Relaxed surfaces of GaZnN4Ba4 (I41/amd)

Miller indices refer to the conventional cell with roughly a = 5.9 Å, c = 25.4 Å. A slab's termination, or an adsorbate's site, needn't be the most stable one. Unless it was free, the lattice is the bulk crystal's, which may come from another functional.

A (100) slab (32 Ba, 8 Ga, 32 N and 8 Zn atoms), relaxed in r2SCAN+rVV10:
80
Lattice="5.8952 0 0 0 25.3877 0 0 0 24.6427" pbc="T T F"
Ga 2.948 6.372 7.781
Ga 0 25.363 7.781
Ba 2.948 1.984 7.93
Ba 0 4.363 7.93
Ba 0 8.419 7.935
Ba 2.948 23.316 7.935
N 0 1.746 7.955
N 2.948 4.601 7.955
N 2.948 8.133 7.993
Ba 2.948 10.772 7.976
Zn 0 12.717 8.007
Ba 2.948 14.711 7.98
Ba 0 17.024 7.98
Zn 2.948 19.018 8.007
Ba 0 20.963 7.976
N 0 23.601 7.993
N 0 10.9 8.115
N 2.948 20.834 8.115
N 0 14.525 8.174
N 2.948 17.21 8.174
N 2.948 1.831 10.589
N 0 4.516 10.589
N 0 8.192 10.667
N 2.948 10.899 10.654
N 2.948 14.492 10.712
N 0 17.243 10.712
N 0 20.836 10.654
N 2.948 23.543 10.667
Ba 0 1.914 10.808
Ba 2.948 4.433 10.808
Zn 0 6.355 10.753
Ba 2.948 8.272 10.825
Ba 0 23.462 10.825
Zn 2.948 25.38 10.753
Ba 0 10.784 10.9
Ba 0 14.614 10.909
Ba 2.948 17.121 10.909
Ba 2.948 20.951 10.9
Ga 2.948 12.692 11.068
Ga 0 19.042 11.068
Ga 0 -0.002 13.575
Ga 2.948 6.349 13.575
Ba 2.948 1.92 13.734
Ba 0 4.427 13.734
Ba 0 8.257 13.743
Ba 2.948 23.478 13.743
Ba 2.948 10.769 13.818
Ba 2.948 14.608 13.835
Ba 0 17.127 13.835
Ba 0 20.966 13.818
N 0 1.798 13.931
N 2.948 4.549 13.931
Zn 0 12.686 13.89
Zn 2.948 19.048 13.89
N 2.948 8.142 13.989
N 0 10.849 13.976
N 2.948 20.886 13.976
N 0 23.593 13.989
N 0 14.525 14.054
N 2.948 17.21 14.054
N 2.948 1.831 16.469
N 0 4.516 16.469
N 0 8.141 16.527
N 2.948 23.594 16.527
Zn 2.948 0.023 16.636
Zn 0 6.324 16.636
Ba 0 2.017 16.663
Ba 2.948 4.33 16.663
Ba 2.948 8.269 16.667
Ba 0 10.622 16.708
N 2.948 10.908 16.65
N 2.948 14.44 16.688
Ba 0 14.678 16.713
Ba 2.948 17.056 16.713
N 0 17.295 16.688
N 0 20.827 16.65
Ba 2.948 21.113 16.708
Ba 0 23.465 16.667
Ga 2.948 12.669 16.862
Ga 0 19.066 16.862

A (101) slab (32 Ba, 8 Ga, 32 N and 8 Zn atoms), relaxed in r2SCAN+rVV10 with the first 30 atoms held:
80
Lattice="11.7903 0 0 -2.9476 13.0316 0 0 0 27.2848" pbc="T T F"
Ba 0 9.805 11.767
Ba 5.895 9.805 11.767
N 2.948 9.955 11.802
N 8.843 9.955 11.802
Ga 2.948 11.698 12.207
Ga 8.843 11.698 12.207
N 0 0.41 12.612
N 5.895 0.41 12.612
Ba 2.948 0.526 12.638
Ba 8.843 0.526 12.638
Ba 0 2.99 13.211
Ba 5.895 2.99 13.211
N 2.948 3.106 13.238
N 8.843 3.106 13.238
Ga 2.948 4.849 13.642
Ga 8.843 4.849 13.642
N 2.948 6.592 14.047
N 8.843 6.592 14.047
Ba 0 6.742 14.082
Ba 5.895 6.742 14.082
Ba 2.948 9.172 14.646
Ba 8.843 9.172 14.646
N 0 9.247 14.664
N 5.895 9.247 14.664
Zn 0 11.031 15.078
Zn 5.895 11.031 15.078
N 0 12.816 15.492
N 5.895 12.816 15.492
Ba 2.948 12.925 15.518
Ba 8.843 12.925 15.518
Ga 8.705 6.333 7.67
Ba 0.24 8.044 8.408
Ba 5.552 8.047 8.38
N 9.093 7.862 8.491
N 2.961 8.262 8.771
Ba 8.852 10.359 8.821
Ba 2.932 10.582 8.889
N -0.108 10.591 9.149
N 5.981 10.557 9.132
Zn -0.046 12.383 9.423
Zn 5.936 12.352 9.414
Ba -0.005 1.293 9.779
Ba 5.894 1.31 9.766
N 2.953 1.112 9.944
N 8.839 1.079 9.938
Ba 8.835 3.562 10.199
Ba 2.949 3.576 10.279
N 0.011 3.645 10.582
N 5.872 3.659 10.589
Zn -0.009 5.455 10.803
Zn 5.914 5.47 10.782
N 5.933 7.273 11.043
N -0.005 7.254 11.09
Ba 2.942 7.39 11.15
Ba 8.855 7.387 11.165
Ba 2.963 2.31 16.08
Ba 8.837 2.289 16.076
N 5.907 2.425 16.216
N 0.026 2.421 16.301
Zn 0.013 4.235 16.528
Zn 5.897 4.232 16.481
N 5.916 6.037 16.743
N -0.031 6.052 16.744
Ba 2.935 6.072 17.048
Ba 8.845 6.081 16.957
Ba -0.007 8.433 17.418
Ba 5.892 8.431 17.416
N 2.948 8.646 17.458
N 8.842 8.657 17.459
Ga 2.914 10.342 17.982
Ga 8.861 10.354 17.993
N 2.869 12.087 18.227
N 8.899 12.1 18.245
Ba 5.87 12.196 18.303
Ba 0.012 12.407 18.347
N 8.861 1.476 18.554
N 3.307 1.816 18.804
Ba 6.162 1.779 18.879
Ba 11.375 1.764 18.926
Ga 2.763 3.325 19.569
